Relaxed structures from a DFT study of NMe3 adsorbed on bare Co(0001)

They can include metastable forms and reference structures, such as a clean host or a free molecule. Learned potentials proposed many of the starting structures, and made any amorphous part.

A slab (C3Co64H9N, net moment 115.4 μB), relaxed in r2SCAN+rVV10 with the first 32 atoms held:
77
Lattice="9.8533 0 0 -4.9267 8.5332 0 0 0 27" pbc="T T F"
Co 0 1.422 5
Co 2.463 1.422 5
Co 4.927 1.422 5
Co 7.39 1.422 5
Co -1.232 3.555 5
Co 1.232 3.555 5
Co 3.695 3.555 5
Co 6.158 3.555 5
Co -2.463 5.689 5
Co 0 5.689 5
Co 2.463 5.689 5
Co 4.927 5.689 5
Co -3.695 7.822 5
Co -1.232 7.822 5
Co 1.232 7.822 5
Co 3.695 7.822 5
Co 1.232 0.711 7.001
Co 3.695 0.711 7.001
Co 6.158 0.711 7.001
Co 8.622 0.711 7.001
Co 0 2.844 7.001
Co 2.463 2.844 7.001
Co 4.927 2.844 7.001
Co 7.39 2.844 7.001
Co -1.232 4.978 7.001
Co 1.232 4.978 7.001
Co 3.695 4.978 7.001
Co 6.158 4.978 7.001
Co -2.463 7.111 7.001
Co 0 7.111 7.001
Co 2.463 7.111 7.001
Co 4.927 7.111 7.001
Co 3.654 3.586 9.049
Co -3.742 7.843 9.049
Co -0.04 1.449 9.052
Co 2.445 1.433 9.095
Co 4.863 1.434 9.098
Co 7.346 1.45 9.052
Co -1.273 3.579 9.072
Co 1.188 3.576 9.052
Co 6.12 3.576 9.051
Co -2.501 5.712 9.051
Co -0.046 5.713 9.052
Co 2.42 5.713 9.06
Co 4.886 5.712 9.059
Co 1.194 7.844 9.051
Co 3.653 7.847 9.059
Co -1.274 7.871 9.098
Co 1.183 0.731 10.967
Co 6.137 0.732 10.968
Co 8.587 0.731 10.985
Co -0.034 2.864 10.994
Co 2.422 2.877 10.967
Co 4.899 2.878 10.969
Co 7.353 2.864 10.994
Co -1.267 5 10.994
Co 1.197 4.997 10.985
Co 3.66 5.001 10.982
Co 6.124 4.998 10.986
Co -2.507 7.118 10.969
Co -0.028 7.119 10.968
Co 2.43 7.13 10.982
Co 4.889 7.13 10.982
Co 3.66 0.731 11.248
N 3.661 0.731 13.439
H 1.565 0.548 13.613
H 5.756 0.545 13.612
H 2.775 2.639 13.614
H 4.551 2.637 13.614
H -2.474 7.542 13.615
H -0.06 7.541 13.612
C 2.468 0.043 13.966
C 4.853 0.041 13.964
C 3.662 2.108 13.966
H 4.841 0.048 15.064
H 2.48 0.052 15.065
H 3.661 2.093 15.065

A slab (C3Co64H9N, net moment 103.6 μB), relaxed in rev-vdW-DF2 with the first 32 atoms held:
77
Lattice="9.8918 0 0 -4.9459 8.5665 0 0 0 27.1053" pbc="T T F"
Co 0 1.428 5.019
Co 2.473 1.428 5.019
Co 4.946 1.428 5.019
Co 7.419 1.428 5.019
Co -1.237 3.569 5.019
Co 1.237 3.569 5.019
Co 3.709 3.569 5.019
Co 6.182 3.569 5.019
Co -2.473 5.711 5.019
Co 0 5.711 5.019
Co 2.473 5.711 5.019
Co 4.946 5.711 5.019
Co -3.709 7.853 5.019
Co -1.237 7.853 5.019
Co 1.237 7.853 5.019
Co 3.709 7.853 5.019
Co 1.237 0.714 7.028
Co 3.709 0.714 7.028
Co 6.182 0.714 7.028
Co 8.656 0.714 7.028
Co 0 2.855 7.028
Co 2.473 2.855 7.028
Co 4.946 2.855 7.028
Co 7.419 2.855 7.028
Co -1.237 4.997 7.028
Co 1.237 4.997 7.028
Co 3.709 4.997 7.028
Co 6.182 4.997 7.028
Co -2.473 7.139 7.028
Co 0 7.139 7.028
Co 2.473 7.139 7.028
Co 4.946 7.139 7.028
Co 0.011 1.426 9.065
Co 2.504 1.41 9.097
Co 4.936 1.409 9.094
Co 7.429 1.425 9.063
Co -1.226 3.563 9.072
Co 1.244 3.56 9.065
Co 3.719 3.565 9.058
Co 6.195 3.562 9.063
Co -2.46 5.704 9.063
Co 0.007 5.703 9.063
Co 2.482 5.705 9.065
Co 4.957 5.705 9.065
Co -3.701 7.846 9.059
Co 1.249 7.845 9.058
Co 3.719 7.848 9.065
Co -1.226 7.871 9.094
Co 1.224 0.71 10.994
Co 6.21 0.709 10.991
Co 8.662 0.71 11.013
Co 0.006 2.852 11.018
Co 2.47 2.868 10.993
Co 4.962 2.866 10.991
Co 7.427 2.852 11.015
Co -1.23 4.991 11.015
Co 1.244 4.993 11.013
Co 3.717 4.997 11.007
Co 6.19 4.993 11.013
Co -2.474 7.119 10.991
Co 0.018 7.117 10.991
Co 2.485 7.132 11.009
Co 4.949 7.132 11.007
Co 3.717 0.709 11.215
N 3.727 0.704 13.425
H 1.618 0.537 13.601
H 5.833 0.502 13.592
H 2.85 2.628 13.602
H 4.639 2.612 13.599
H -2.445 7.547 13.6
H -0.021 7.527 13.591
C 4.92 0.001 13.947
C 2.524 0.022 13.954
C 3.74 2.086 13.954
H 2.539 0.029 15.062
H 4.91 0.006 15.055
H 3.742 2.069 15.062

A slab (C3Co64H9N, net moment 105.8 μB), relaxed in vdW-DF2 with the first 32 atoms held:
77
Lattice="10.2031 0 0 -5.1016 8.8362 0 0 0 27.9585" pbc="T T F"
Co 0 1.472 5.178
Co 2.55 1.472 5.178
Co 5.102 1.472 5.178
Co 7.652 1.472 5.178
Co -1.276 3.681 5.178
Co 1.276 3.681 5.178
Co 3.826 3.681 5.178
Co 6.377 3.681 5.178
Co -2.55 5.891 5.178
Co 0 5.891 5.178
Co 2.55 5.891 5.178
Co 5.102 5.891 5.178
Co -3.826 8.1 5.178
Co -1.276 8.1 5.178
Co 1.276 8.1 5.178
Co 3.826 8.1 5.178
Co 1.276 0.736 7.249
Co 3.826 0.736 7.249
Co 6.377 0.736 7.249
Co 8.928 0.736 7.249
Co 0 2.945 7.249
Co 2.55 2.945 7.249
Co 5.102 2.945 7.249
Co 7.652 2.945 7.249
Co -1.276 5.155 7.249
Co 1.276 5.155 7.249
Co 3.826 5.155 7.249
Co 6.377 5.155 7.249
Co -2.55 7.363 7.249
Co 0 7.363 7.249
Co 2.55 7.363 7.249
Co 5.102 7.363 7.249
Co 7.664 1.469 9.349
Co 3.837 3.677 9.346
Co 6.392 3.673 9.349
Co -2.536 5.882 9.35
Co 0.009 5.882 9.349
Co -3.817 8.092 9.346
Co 1.29 8.091 9.347
Co 0.012 1.47 9.351
Co 2.586 1.452 9.393
Co 5.089 1.452 9.389
Co -1.264 3.675 9.363
Co 1.283 3.672 9.351
Co 2.562 5.884 9.355
Co 5.114 5.883 9.355
Co -1.263 8.121 9.389
Co 3.838 8.094 9.355
Co 1.263 0.731 11.337
Co 6.406 0.731 11.335
Co 2.549 2.958 11.337
Co 5.12 2.957 11.335
Co -2.551 7.342 11.335
Co 0.019 7.34 11.335
Co 8.936 0.732 11.358
Co 0.009 2.94 11.362
Co 7.661 2.941 11.36
Co -1.267 5.149 11.36
Co 1.283 5.149 11.358
Co 6.386 5.149 11.358
Co 3.835 5.152 11.354
Co 2.563 7.356 11.355
Co 5.108 7.356 11.354
Co 3.834 0.732 11.602
N 3.841 0.728 14.019
H 1.731 0.524 14.184
H 5.953 0.541 14.174
H 2.948 2.65 14.184
H 4.721 2.656 14.181
H -2.478 7.828 14.181
H -0.03 7.837 14.174
C 2.631 0.021 14.54
C 5.059 0.031 14.534
C 3.837 2.129 14.54
H 2.63 0.018 15.64
H 5.065 0.027 15.633
H 3.838 2.131 15.64

The free adsorbate (C3H9N), relaxed in rev-vdW-DF2:
13
C3H9N
C -0.506 1.287 0.027
N -0.208 -0.073 0.439
C -0.775 -1.036 -0.49
C 1.224 -0.272 0.586
H -1.595 1.429 -0.037
H -0.107 1.998 0.764
H -0.066 1.535 -0.968
H -0.575 -2.058 -0.138
H -0.352 -0.934 -1.517
H -1.864 -0.898 -0.554
H 1.626 0.437 1.324
H 1.773 -0.122 -0.373
H 1.426 -1.293 0.939

The free adsorbate (C3H9N), relaxed in vdW-DF2:
13
C3H9N
C -0.511 1.304 0.024
N -0.209 -0.074 0.441
C -0.783 -1.048 -0.5
C 1.241 -0.275 0.59
H -1.592 1.44 -0.036
H -0.114 2.005 0.759
H -0.075 1.551 -0.963
H -0.585 -2.061 -0.145
H -0.364 -0.948 -1.518
H -1.864 -0.908 -0.559
H 1.635 0.429 1.325
H 1.786 -0.126 -0.361
H 1.436 -1.289 0.942
